Relaxed structures: P4/nmm Bi2OS2(001) on Ia-3 Mg3P2(100)

9 cells of Bi2OS2(001) on 1 of Mg3P2(100), with [010] along [001]; the film is strained by +1.0% and +1.0% in the plane and −0.5% along its normal. The learned potential PET-MAD placed the film on the substrate, for up to three pairs of terminations. DFT then relaxed up to 6 Å on each side of the interface, with the rest of the substrate held and the rest of the film rigid, and the same atoms of each slab alone.

The interface (72 Bi, 96 Mg, 36 O, 64 P and 72 S atoms), relaxed in r2SCAN+rVV10:
340
Lattice="11.9685 0 0 0 11.9685 0 0 0 67.2" pbc="T T F"
Mg 1.485 1.611 7.269
Mg 4.47 10.342 7.265
P 2.983 11.966 8.143
P 0.35 3.331 8.284
P 5.632 8.647 8.295
P 8.976 5.99 8.65
Mg 10.392 4.217 9.538
Mg 7.565 7.767 9.534
Mg 4.261 1.356 9.895
Mg 1.698 4.597 9.882
Mg 4.291 7.371 9.889
Mg 1.712 10.609 9.895
Mg 0.852 1.823 10.329
Mg 5.124 10.152 10.336
Mg 7.656 4.766 10.356
Mg 10.297 7.209 10.357
P 5.912 0.278 11.335
P 2.979 2.977 11.32
P 9.076 2.985 11.34
P 3 8.988 11.319
P 8.88 8.987 11.34
P 0.073 11.697 11.336
P 0.076 5.738 11.365
P 5.911 6.229 11.37
Mg 10.562 1.402 12.608
Mg 4.61 4.517 12.614
Mg 1.372 7.45 12.615
Mg 7.386 10.569 12.606
Mg 7.442 1.782 12.808
Mg 10.511 10.192 12.81
Mg 10.22 4.593 12.884
Mg 7.734 7.379 12.886
Mg 4.261 1.326 12.955
Mg 1.426 4.266 13.038
Mg 4.558 7.702 13.039
Mg 1.722 10.645 12.955
P 8.976 0 14.057
P 2.992 5.984 14.057
P 5.702 2.992 14.34
P 11.686 2.992 14.34
P 0.283 8.976 14.34
P 6.267 8.976 14.34
P 2.992 0 14.622
P 8.976 5.984 14.622
Mg 1.438 1.75 15.7
Mg 7.422 4.234 15.7
Mg 10.531 7.735 15.7
Mg 4.546 10.218 15.7
Mg 10.218 1.361 15.777
Mg 4.234 4.624 15.777
Mg 1.75 7.345 15.777
Mg 7.735 10.608 15.777
Mg 4.624 1.438 16.09
Mg 10.608 4.546 16.09
Mg 7.345 7.422 16.09
Mg 1.361 10.531 16.09
P 0 0.283 17.332
P 2.992 2.992 17.332
P 8.976 2.992 17.332
P 5.984 5.702 17.332
P 0 6.267 17.332
P 2.992 8.976 17.332
P 8.976 8.976 17.332
P 5.984 11.686 17.332
Mg 7.345 1.438 18.573
Mg 1.361 4.546 18.574
Mg 4.624 7.422 18.573
Mg 10.608 10.531 18.574
Mg 1.75 1.361 18.886
Mg 7.735 4.624 18.886
Mg 10.218 7.345 18.886
Mg 4.234 10.608 18.886
Mg 10.531 1.75 18.963
Mg 4.546 4.234 18.963
Mg 1.438 7.735 18.963
Mg 7.422 10.218 18.963
P 8.976 0 20.041
P 2.992 5.984 20.041
P 0.283 2.992 20.324
P 6.267 2.992 20.324
P 5.702 8.976 20.324
P 11.686 8.976 20.324
P 2.992 0 20.607
P 8.976 5.984 20.607
Mg 4.546 1.75 21.685
Mg 10.531 4.234 21.685
Mg 7.422 7.735 21.685
Mg 1.438 10.218 21.685
Mg 7.735 1.361 21.762
Mg 1.75 4.624 21.762
Mg 4.234 7.345 21.762
Mg 10.218 10.608 21.762
Mg 1.361 1.438 22.074
Mg 7.345 4.546 22.074
Mg 10.608 7.422 22.074
Mg 4.624 10.531 22.074
P 5.984 0.283 23.316
P 2.992 2.992 23.316
P 8.976 2.992 23.316
P 0 5.702 23.316
P 5.984 6.267 23.316
P 2.992 8.976 23.316
P 8.976 8.976 23.316
P 0 11.686 23.316
Mg 10.608 1.438 24.558
Mg 4.624 4.546 24.558
Mg 1.361 7.422 24.558
Mg 7.345 10.531 24.558
Mg 4.234 1.361 24.87
Mg 7.422 1.75 24.948
Mg 1.438 4.234 24.948
Mg 10.218 4.624 24.87
Mg 7.735 7.345 24.87
Mg 4.546 7.735 24.948
Mg 10.531 10.218 24.948
Mg 1.75 10.608 24.87
P 8.976 0 26.026
P 2.992 5.984 26.026
P 5.702 2.992 26.308
P 11.686 2.992 26.308
P 0.283 8.976 26.308
P 6.267 8.976 26.308
P 2.992 0 26.591
P 8.976 5.984 26.591
Mg 7.404 4.268 27.635
Mg 10.54 7.717 27.618
Mg 10.242 1.325 27.684
Mg 7.693 10.656 27.698
Mg 1.464 1.762 27.817
Mg 4.211 4.598 27.777
Mg 1.762 7.362 27.779
Mg 4.52 10.179 27.861
Mg 10.614 4.539 28.014
Mg 7.325 7.441 28.03
Mg 4.599 1.422 28.088
Mg 1.406 10.526 28.07
P 11.928 0.236 29.245
P 8.99 3.046 29.339
P 6.007 5.755 29.331
P 11.915 6.223 29.302
P 8.955 8.978 29.302
P 6.036 11.704 29.326
P 3.059 3.003 29.358
P 2.897 8.941 29.392
Mg 1.663 4.763 30.358
Mg 4.257 7.169 30.416
Mg 7.171 1.572 30.534
Mg 10.83 10.37 30.506
Mg 10.507 1.562 30.645
Mg 10.25 7.385 30.732
Mg 7.598 10.497 30.73
Mg 7.583 4.543 30.799
Mg 4.463 4.175 31.151
Mg 1.424 7.745 31.164
P 9.084 0.109 32.071
P 2.934 5.938 32.184
P 11.422 8.666 32.41
P 6.376 3.199 32.456
Mg 8.214 1.993 33.352
Mg 10.256 10.45 33.493
S 0.578 2.409 35.274
S 8.552 6.355 35.278
S 4.581 10.364 35.275
S 0.45 10.498 35.336
S 0.631 6.324 35.521
S 8.677 10.289 35.456
Bi 6.46 4.349 35.579
Bi 2.575 4.426 35.557
Bi 2.559 8.288 35.572
Bi 6.378 0.337 35.674
Bi 2.509 0.392 35.65
S 8.561 2.468 35.683
Bi 10.562 4.439 35.704
S 4.559 6.434 35.74
Bi 10.559 8.22 35.689
Bi 6.561 8.333 35.683
S 4.558 2.332 35.759
Bi 10.626 0.495 35.855
S 6.554 0.323 38.14
S 2.513 0.359 38.128
S 2.538 4.367 38.094
S 6.577 4.385 38.134
S 2.538 8.42 38.066
S 10.545 4.379 38.167
S 10.539 8.347 38.203
S 6.591 8.404 38.15
S 10.567 0.408 38.29
Bi 0.57 2.383 39.473
Bi 4.56 2.383 39.473
Bi 8.549 2.383 39.473
Bi 0.57 6.373 39.473
Bi 4.56 6.373 39.473
Bi 8.549 6.373 39.473
Bi 0.57 10.362 39.473
Bi 4.56 10.362 39.473
Bi 8.549 10.362 39.473
O 0.57 0.388 40.713
O 4.56 0.388 40.713
O 8.549 0.388 40.713
O 2.565 2.383 40.715
O 6.555 2.383 40.715
O 10.544 2.383 40.715
O 0.57 4.377 40.713
O 4.56 4.377 40.713
O 8.549 4.377 40.713
O 2.565 6.373 40.715
O 6.555 6.373 40.715
O 10.544 6.373 40.715
O 0.57 8.367 40.713
O 4.56 8.367 40.713
O 8.549 8.367 40.713
O 2.565 10.362 40.715
O 6.555 10.362 40.715
O 10.544 10.362 40.715
Bi 2.564 0.388 41.957
Bi 6.554 0.388 41.957
Bi 10.543 0.388 41.957
Bi 2.564 4.378 41.957
Bi 6.554 4.378 41.957
Bi 10.543 4.378 41.957
Bi 2.564 8.367 41.957
Bi 6.554 8.367 41.957
Bi 10.543 8.367 41.957
S 0.571 2.383 43.301
S 4.56 2.383 43.301
S 8.55 2.383 43.301
S 0.571 6.372 43.301
S 4.56 6.372 43.301
S 8.55 6.372 43.301
S 0.571 10.362 43.301
S 4.56 10.362 43.301
S 8.55 10.362 43.301
Bi 0.571 2.382 45.802
Bi 4.56 2.382 45.802
Bi 8.55 2.382 45.802
Bi 0.571 6.372 45.802
Bi 4.56 6.372 45.802
Bi 8.55 6.372 45.802
Bi 0.571 10.361 45.802
Bi 4.56 10.361 45.802
Bi 8.55 10.361 45.802
S 2.564 0.389 46.137
S 6.553 0.389 46.137
S 10.543 0.389 46.137
S 2.564 4.378 46.137
S 6.553 4.378 46.137
S 10.543 4.378 46.137
S 2.564 8.368 46.137
S 6.553 8.368 46.137
S 10.543 8.368 46.137
S 0.57 2.384 49.142
S 4.559 2.384 49.142
S 8.549 2.384 49.142
S 0.57 6.373 49.142
S 4.559 6.373 49.142
S 8.549 6.373 49.142
S 0.57 10.363 49.142
S 4.559 10.363 49.142
S 8.549 10.363 49.142
Bi 2.566 0.388 49.477
Bi 6.555 0.388 49.477
Bi 10.545 0.388 49.477
Bi 2.566 4.377 49.477
Bi 6.555 4.377 49.477
Bi 10.545 4.377 49.477
Bi 2.566 8.367 49.477
Bi 6.555 8.367 49.477
Bi 10.545 8.367 49.477
S 2.566 0.388 51.978
S 6.555 0.388 51.978
S 10.545 0.388 51.978
S 2.566 4.378 51.978
S 6.555 4.378 51.978
S 10.545 4.378 51.978
S 2.566 8.367 51.978
S 6.555 8.367 51.978
S 10.545 8.367 51.978
Bi 0.57 2.383 53.316
Bi 4.56 2.383 53.316
Bi 8.549 2.383 53.316
Bi 0.57 6.373 53.316
Bi 4.56 6.373 53.316
Bi 8.549 6.373 53.316
Bi 0.57 10.362 53.316
Bi 4.56 10.362 53.316
Bi 8.549 10.362 53.316
O 0.57 0.388 54.556
O 4.56 0.388 54.556
O 8.549 0.388 54.556
O 2.565 2.383 54.558
O 6.555 2.383 54.558
O 10.544 2.383 54.558
O 0.57 4.377 54.556
O 4.56 4.377 54.556
O 8.549 4.377 54.556
O 2.565 6.373 54.558
O 6.555 6.373 54.558
O 10.544 6.373 54.558
O 0.57 8.367 54.556
O 4.56 8.367 54.556
O 8.549 8.367 54.556
O 2.565 10.362 54.558
O 6.555 10.362 54.558
O 10.544 10.362 54.558
Bi 2.564 0.388 55.8
Bi 6.554 0.388 55.8
Bi 10.543 0.388 55.8
Bi 2.564 4.378 55.8
Bi 6.554 4.378 55.8
Bi 10.543 4.378 55.8
Bi 2.564 8.367 55.8
Bi 6.554 8.367 55.8
Bi 10.543 8.367 55.8
S 0.57 2.384 57.114
S 4.559 2.384 57.114
S 8.549 2.384 57.114
S 0.57 6.373 57.114
S 4.559 6.373 57.114
S 8.549 6.373 57.114
S 0.57 10.363 57.114
S 4.559 10.363 57.114
S 8.549 10.363 57.114
Bi 0.559 2.384 59.596
Bi 4.548 2.384 59.596
Bi 8.538 2.384 59.596
Bi 0.559 6.374 59.596
Bi 4.548 6.374 59.596
Bi 8.538 6.374 59.596
Bi 0.559 10.363 59.596
Bi 4.548 10.363 59.596
Bi 8.538 10.363 59.596
S 2.574 0.399 59.889
S 6.564 0.399 59.889
S 10.553 0.399 59.889
S 2.574 4.389 59.889
S 6.564 4.389 59.889
S 10.553 4.389 59.889
S 2.574 8.378 59.889
S 6.564 8.378 59.889
S 10.553 8.378 59.889

The strained slab of P4/nmm Bi2OS2(001) alone (72 Bi, 36 O and 72 S atoms), relaxed in r2SCAN+rVV10:
180
Lattice="11.9685 0 0 0 11.9685 0 0 0 38.4" pbc="T T F"
S 0.649 2.393 6.938
S 4.646 2.394 6.938
S 8.628 2.396 6.94
S 0.653 6.381 6.937
S 4.635 6.385 6.941
S 8.634 6.381 6.941
S 0.648 10.377 6.941
S 4.641 10.37 6.943
S 8.63 10.368 6.941
Bi 2.503 0.401 7.247
Bi 6.497 0.398 7.249
Bi 10.487 0.393 7.246
Bi 2.506 4.386 7.25
Bi 6.498 4.382 7.246
Bi 10.484 4.388 7.248
Bi 2.51 8.372 7.25
Bi 6.489 8.375 7.246
Bi 10.487 8.376 7.244
S 2.555 0.393 9.731
S 6.547 0.394 9.733
S 10.533 0.394 9.728
S 2.557 4.383 9.732
S 6.544 4.384 9.729
S 10.534 4.38 9.731
S 2.556 8.373 9.733
S 6.543 8.371 9.729
S 10.535 8.373 9.73
Bi 0.561 2.388 11.046
Bi 4.55 2.388 11.046
Bi 8.54 2.388 11.046
Bi 0.561 6.377 11.046
Bi 4.55 6.377 11.046
Bi 8.54 6.377 11.046
Bi 0.561 10.367 11.046
Bi 4.55 10.367 11.046
Bi 8.54 10.367 11.046
O 0.561 0.393 12.287
O 4.55 0.393 12.287
O 8.54 0.393 12.287
O 2.556 2.388 12.289
O 6.545 2.388 12.289
O 10.535 2.388 12.289
O 0.561 4.382 12.287
O 4.55 4.382 12.287
O 8.54 4.382 12.287
O 2.556 6.378 12.289
O 6.545 6.378 12.289
O 10.535 6.378 12.289
O 0.561 8.371 12.287
O 4.55 8.371 12.287
O 8.54 8.371 12.287
O 2.556 10.367 12.289
O 6.545 10.367 12.289
O 10.535 10.367 12.289
Bi 2.555 0.393 13.53
Bi 6.544 0.393 13.53
Bi 10.534 0.393 13.53
Bi 2.555 4.383 13.53
Bi 6.544 4.383 13.53
Bi 10.534 4.383 13.53
Bi 2.555 8.372 13.53
Bi 6.544 8.372 13.53
Bi 10.534 8.372 13.53
S 0.561 2.388 14.874
S 4.551 2.388 14.874
S 8.54 2.388 14.874
S 0.561 6.377 14.874
S 4.551 6.377 14.874
S 8.54 6.377 14.874
S 0.561 10.367 14.874
S 4.551 10.367 14.874
S 8.54 10.367 14.874
Bi 0.561 2.387 17.376
Bi 4.551 2.387 17.376
Bi 8.54 2.387 17.376
Bi 0.561 6.376 17.376
Bi 4.551 6.376 17.376
Bi 8.54 6.376 17.376
Bi 0.561 10.366 17.376
Bi 4.551 10.366 17.376
Bi 8.54 10.366 17.376
S 2.554 0.394 17.711
S 6.544 0.394 17.711
S 10.533 0.394 17.711
S 2.554 4.383 17.711
S 6.544 4.383 17.711
S 10.533 4.383 17.711
S 2.554 8.373 17.711
S 6.544 8.373 17.711
S 10.533 8.373 17.711
S 0.561 2.388 20.715
S 4.55 2.388 20.715
S 8.54 2.388 20.715
S 0.561 6.378 20.715
S 4.55 6.378 20.715
S 8.54 6.378 20.715
S 0.561 10.367 20.715
S 4.55 10.367 20.715
S 8.54 10.367 20.715
Bi 2.556 0.393 21.05
Bi 6.546 0.393 21.05
Bi 10.535 0.393 21.05
Bi 2.556 4.382 21.05
Bi 6.546 4.382 21.05
Bi 10.535 4.382 21.05
Bi 2.556 8.372 21.05
Bi 6.546 8.372 21.05
Bi 10.535 8.372 21.05
S 2.556 0.393 23.551
S 6.546 0.393 23.551
S 10.535 0.393 23.551
S 2.556 4.383 23.551
S 6.546 4.383 23.551
S 10.535 4.383 23.551
S 2.556 8.372 23.551
S 6.546 8.372 23.551
S 10.535 8.372 23.551
Bi 0.561 2.388 24.89
Bi 4.55 2.388 24.89
Bi 8.54 2.388 24.89
Bi 0.561 6.377 24.89
Bi 4.55 6.377 24.89
Bi 8.54 6.377 24.89
Bi 0.561 10.367 24.89
Bi 4.55 10.367 24.89
Bi 8.54 10.367 24.89
O 0.561 0.393 26.13
O 4.55 0.393 26.13
O 8.54 0.393 26.13
O 2.556 2.388 26.132
O 6.545 2.388 26.132
O 10.535 2.388 26.132
O 0.561 4.382 26.13
O 4.55 4.382 26.13
O 8.54 4.382 26.13
O 2.556 6.378 26.132
O 6.545 6.378 26.132
O 10.535 6.378 26.132
O 0.561 8.371 26.13
O 4.55 8.371 26.13
O 8.54 8.371 26.13
O 2.556 10.367 26.132
O 6.545 10.367 26.132
O 10.535 10.367 26.132
Bi 2.555 0.393 27.373
Bi 6.544 0.393 27.373
Bi 10.534 0.393 27.373
Bi 2.555 4.383 27.373
Bi 6.544 4.383 27.373
Bi 10.534 4.383 27.373
Bi 2.555 8.372 27.373
Bi 6.544 8.372 27.373
Bi 10.534 8.372 27.373
S 0.561 2.388 28.687
S 4.55 2.388 28.687
S 8.54 2.388 28.687
S 0.561 6.378 28.687
S 4.55 6.378 28.687
S 8.54 6.378 28.687
S 0.561 10.367 28.687
S 4.55 10.367 28.687
S 8.54 10.367 28.687
Bi 0.549 2.389 31.169
Bi 4.539 2.389 31.169
Bi 8.528 2.389 31.169
Bi 0.549 6.379 31.169
Bi 4.539 6.379 31.169
Bi 8.528 6.379 31.169
Bi 0.549 10.368 31.169
Bi 4.539 10.368 31.169
Bi 8.528 10.368 31.169
S 2.565 0.404 31.463
S 6.554 0.404 31.463
S 10.544 0.404 31.463
S 2.565 4.394 31.463
S 6.554 4.394 31.463
S 10.544 4.394 31.463
S 2.565 8.383 31.463
S 6.554 8.383 31.463
S 10.544 8.383 31.463

The interface (72 Bi, 96 Mg, 36 O, 64 P and 72 S atoms), relaxed in r2SCAN+rVV10:
340
Lattice="11.9685 0 0 0 11.9685 0 0 0 67.2" pbc="T T F"
Mg 1.861 1.652 7.612
P 5.599 8.799 8.429
P 0.471 3.214 8.64
P 3.031 0.06 8.917
P 9.016 6.013 9.111
Mg 7.503 7.924 9.634
Mg 10.522 4.228 9.828
Mg 4.977 10.549 9.952
Mg 4.502 7.607 10.171
Mg 1.645 10.447 10.241
Mg 4.384 1.594 10.307
Mg 1.698 4.499 10.305
Mg 1.214 1.517 10.46
Mg 7.689 4.771 10.755
Mg 10.264 7.271 10.799
Mg 8.964 11.964 11.178
P 6.162 0.335 11.543
P 9.136 2.764 11.566
P 8.841 9.238 11.591
P 11.813 11.644 11.574
P 0.042 5.723 11.739
P 3.017 9.046 11.733
P 2.973 2.937 11.837
P 5.932 6.205 11.757
Mg 1.4 7.463 12.932
Mg 4.613 4.533 12.99
Mg 7.146 10.529 13.028
Mg 10.773 1.429 13.05
Mg 10.223 4.532 13.211
Mg 7.703 7.422 13.183
Mg 4.364 1.274 13.31
Mg 7.476 1.851 13.267
Mg 10.488 10.141 13.298
Mg 1.676 10.64 13.28
Mg 1.427 4.291 13.426
Mg 4.544 7.705 13.352
P 8.976 0 14.422
P 2.992 5.984 14.422
P 5.702 2.992 14.705
P 11.686 2.992 14.705
P 0.283 8.976 14.705
P 6.267 8.976 14.705
P 2.992 0 14.988
P 8.976 5.984 14.988
Mg 10.218 1.361 16.143
Mg 1.438 1.75 16.066
Mg 7.422 4.234 16.066
Mg 4.234 4.624 16.143
Mg 1.75 7.345 16.143
Mg 10.531 7.735 16.066
Mg 4.546 10.218 16.066
Mg 7.735 10.608 16.143
Mg 4.624 1.438 16.455
Mg 10.608 4.546 16.455
Mg 7.345 7.422 16.455
Mg 1.361 10.531 16.455
P 0 0.283 17.697
P 2.992 2.992 17.697
P 8.976 2.992 17.697
P 5.984 5.702 17.697
P 0 6.267 17.697
P 2.992 8.976 17.697
P 8.976 8.976 17.697
P 5.984 11.686 17.697
Mg 7.345 1.438 18.939
Mg 1.361 4.546 18.939
Mg 4.624 7.422 18.939
Mg 10.608 10.531 18.939
Mg 1.75 1.361 19.251
Mg 10.531 1.75 19.329
Mg 4.546 4.234 19.328
Mg 7.735 4.624 19.251
Mg 10.218 7.345 19.251
Mg 1.438 7.735 19.328
Mg 7.422 10.218 19.328
Mg 4.234 10.608 19.251
P 8.976 0 20.407
P 2.992 5.984 20.407
P 0.283 2.992 20.689
P 6.267 2.992 20.689
P 5.702 8.976 20.689
P 11.686 8.976 20.689
P 2.992 0 20.972
P 8.976 5.984 20.972
Mg 4.546 1.75 22.05
Mg 10.531 4.234 22.05
Mg 7.422 7.735 22.05
Mg 1.438 10.218 22.05
Mg 7.735 1.361 22.127
Mg 1.75 4.624 22.127
Mg 4.234 7.345 22.127
Mg 10.218 10.608 22.127
Mg 1.361 1.438 22.44
Mg 7.345 4.546 22.44
Mg 10.608 7.422 22.44
Mg 4.624 10.531 22.44
P 5.984 0.283 23.681
P 2.992 2.992 23.681
P 8.976 2.992 23.681
P 0 5.702 23.681
P 5.984 6.267 23.681
P 2.992 8.976 23.681
P 8.976 8.976 23.681
P 0 11.686 23.681
Mg 10.608 1.438 24.923
Mg 4.624 4.546 24.923
Mg 1.361 7.422 24.923
Mg 7.345 10.531 24.923
Mg 4.234 1.361 25.236
Mg 10.218 4.624 25.236
Mg 7.735 7.345 25.236
Mg 1.75 10.608 25.236
Mg 7.422 1.75 25.313
Mg 1.438 4.234 25.313
Mg 4.546 7.735 25.313
Mg 10.531 10.218 25.313
P 8.976 0 26.391
P 2.992 5.984 26.391
P 5.702 2.992 26.673
P 11.686 2.992 26.673
P 0.283 8.976 26.673
P 6.267 8.976 26.673
P 2.992 0 26.956
P 8.976 5.984 26.956
Mg 7.425 4.247 28.03
Mg 10.519 7.71 27.953
Mg 10.243 1.339 28.088
Mg 1.453 1.767 28.129
Mg 1.754 7.386 28.126
Mg 4.524 10.191 28.096
Mg 7.673 10.627 28.084
Mg 4.224 4.581 28.155
Mg 10.6 4.529 28.373
Mg 7.304 7.405 28.383
Mg 1.364 10.577 28.43
Mg 4.617 1.428 28.453
P 0.016 0.308 29.622
P 11.935 6.238 29.584
P 8.911 8.949 29.583
P 3.035 2.941 29.666
P 9.002 3.053 29.699
P 6.021 5.717 29.68
P 2.986 9.053 29.835
P 5.933 11.639 29.832
Mg 1.605 4.678 30.608
Mg 10.702 10.47 30.737
Mg 4.286 7.081 30.756
Mg 10.241 7.403 31.041
Mg 7.331 1.481 31.11
Mg 10.529 1.618 31.083
Mg 7.508 4.433 31.236
Mg 7.68 10.414 31.171
Mg 1.385 7.651 31.424
Mg 4.107 10.758 31.448
Mg 4.405 4.015 31.524
P 9.082 0.094 32.305
P 2.875 5.872 32.374
P 11.511 8.779 32.513
P 6.279 3.007 32.762
Mg 10.507 10.631 33.65
S 4.369 10.758 33.906
S 0.413 2.634 34.843
S 8.382 6.64 34.821
Bi 6.471 0.898 35.043
Bi 2.427 8.549 35.197
Bi 2.438 0.654 35.324
Bi 2.612 4.695 35.34
S 0.453 10.689 35.324
Bi 6.383 4.613 35.371
Bi 10.512 4.591 35.38
Bi 6.611 8.599 35.408
S 8.689 10.402 35.404
S 0.639 6.53 35.536
S 4.519 6.637 35.529
Bi 10.409 0.85 35.618
Bi 10.509 8.348 35.565
S 8.505 2.695 35.714
S 4.528 2.56 35.797
S 6.53 0.47 37.643
S 2.61 8.724 37.689
S 2.53 0.548 37.798
S 10.573 4.607 37.84
S 2.554 4.559 37.881
S 6.583 4.655 37.928
S 6.606 8.572 37.868
S 10.597 0.649 38.04
S 10.549 8.539 38.04
Bi 0.592 2.601 39.202
Bi 4.582 2.601 39.202
Bi 8.571 2.601 39.202
Bi 0.592 6.59 39.202
Bi 4.582 6.59 39.202
Bi 8.571 6.59 39.202
Bi 0.592 10.58 39.202
Bi 4.582 10.58 39.202
Bi 8.571 10.58 39.202
O 0.592 0.605 40.442
O 4.582 0.605 40.442
O 8.571 0.605 40.442
O 2.587 2.601 40.444
O 6.577 2.601 40.444
O 10.566 2.601 40.444
O 0.592 4.595 40.442
O 4.582 4.595 40.442
O 8.571 4.595 40.442
O 2.587 6.59 40.444
O 6.577 6.59 40.444
O 10.566 6.59 40.444
O 0.592 8.584 40.442
O 4.582 8.584 40.442
O 8.571 8.584 40.442
O 2.587 10.58 40.444
O 6.577 10.58 40.444
O 10.566 10.58 40.444
Bi 2.586 0.606 41.686
Bi 6.576 0.606 41.686
Bi 10.565 0.606 41.686
Bi 2.586 4.595 41.686
Bi 6.576 4.595 41.686
Bi 10.565 4.595 41.686
Bi 2.586 8.585 41.686
Bi 6.576 8.585 41.686
Bi 10.565 8.585 41.686
S 0.592 2.6 43.03
S 4.582 2.6 43.03
S 8.571 2.6 43.03
S 0.592 6.59 43.03
S 4.582 6.59 43.03
S 8.571 6.59 43.03
S 0.592 10.579 43.03
S 4.582 10.579 43.03
S 8.571 10.579 43.03
Bi 0.592 2.6 45.532
Bi 4.582 2.6 45.532
Bi 8.571 2.6 45.532
Bi 0.592 6.589 45.532
Bi 4.582 6.589 45.532
Bi 8.571 6.589 45.532
Bi 0.592 10.579 45.532
Bi 4.582 10.579 45.532
Bi 8.571 10.579 45.532
S 2.585 0.606 45.867
S 6.575 0.606 45.867
S 10.564 0.606 45.867
S 2.585 4.596 45.867
S 6.575 4.596 45.867
S 10.564 4.596 45.867
S 2.585 8.585 45.867
S 6.575 8.585 45.867
S 10.564 8.585 45.867
S 0.592 2.601 48.871
S 4.581 2.601 48.871
S 8.571 2.601 48.871
S 0.592 6.591 48.871
S 4.581 6.591 48.871
S 8.571 6.591 48.871
S 0.592 10.58 48.871
S 4.581 10.58 48.871
S 8.571 10.58 48.871
Bi 2.587 0.605 49.206
Bi 6.577 0.605 49.206
Bi 10.566 0.605 49.206
Bi 2.587 4.595 49.206
Bi 6.577 4.595 49.206
Bi 10.566 4.595 49.206
Bi 2.587 8.584 49.206
Bi 6.577 8.584 49.206
Bi 10.566 8.584 49.206
S 2.587 0.606 51.707
S 6.577 0.606 51.707
S 10.566 0.606 51.707
S 2.587 4.595 51.707
S 6.577 4.595 51.707
S 10.566 4.595 51.707
S 2.587 8.585 51.707
S 6.577 8.585 51.707
S 10.566 8.585 51.707
Bi 0.592 2.601 53.045
Bi 4.582 2.601 53.045
Bi 8.571 2.601 53.045
Bi 0.592 6.59 53.045
Bi 4.582 6.59 53.045
Bi 8.571 6.59 53.045
Bi 0.592 10.58 53.045
Bi 4.582 10.58 53.045
Bi 8.571 10.58 53.045
O 0.592 0.605 54.285
O 4.582 0.605 54.285
O 8.571 0.605 54.285
O 2.587 2.601 54.288
O 6.577 2.601 54.288
O 10.566 2.601 54.288
O 0.592 4.595 54.285
O 4.582 4.595 54.285
O 8.571 4.595 54.285
O 2.587 6.59 54.288
O 6.577 6.59 54.288
O 10.566 6.59 54.288
O 0.592 8.584 54.285
O 4.582 8.584 54.285
O 8.571 8.584 54.285
O 2.587 10.58 54.288
O 6.577 10.58 54.288
O 10.566 10.58 54.288
Bi 2.586 0.606 55.529
Bi 6.576 0.606 55.529
Bi 10.565 0.606 55.529
Bi 2.586 4.595 55.529
Bi 6.576 4.595 55.529
Bi 10.565 4.595 55.529
Bi 2.586 8.585 55.529
Bi 6.576 8.585 55.529
Bi 10.565 8.585 55.529
S 0.592 2.601 56.843
S 4.581 2.601 56.843
S 8.571 2.601 56.843
S 0.592 6.59 56.843
S 4.581 6.59 56.843
S 8.571 6.59 56.843
S 0.592 10.58 56.843
S 4.581 10.58 56.843
S 8.571 10.58 56.843
Bi 0.58 2.602 59.325
Bi 4.57 2.602 59.325
Bi 8.559 2.602 59.325
Bi 0.58 6.591 59.325
Bi 4.57 6.591 59.325
Bi 8.559 6.591 59.325
Bi 0.58 10.581 59.325
Bi 4.57 10.581 59.325
Bi 8.559 10.581 59.325
S 2.596 0.617 59.618
S 6.586 0.617 59.618
S 10.575 0.617 59.618
S 2.596 4.606 59.618
S 6.586 4.606 59.618
S 10.575 4.606 59.618
S 2.596 8.596 59.618
S 6.586 8.596 59.618
S 10.575 8.596 59.618
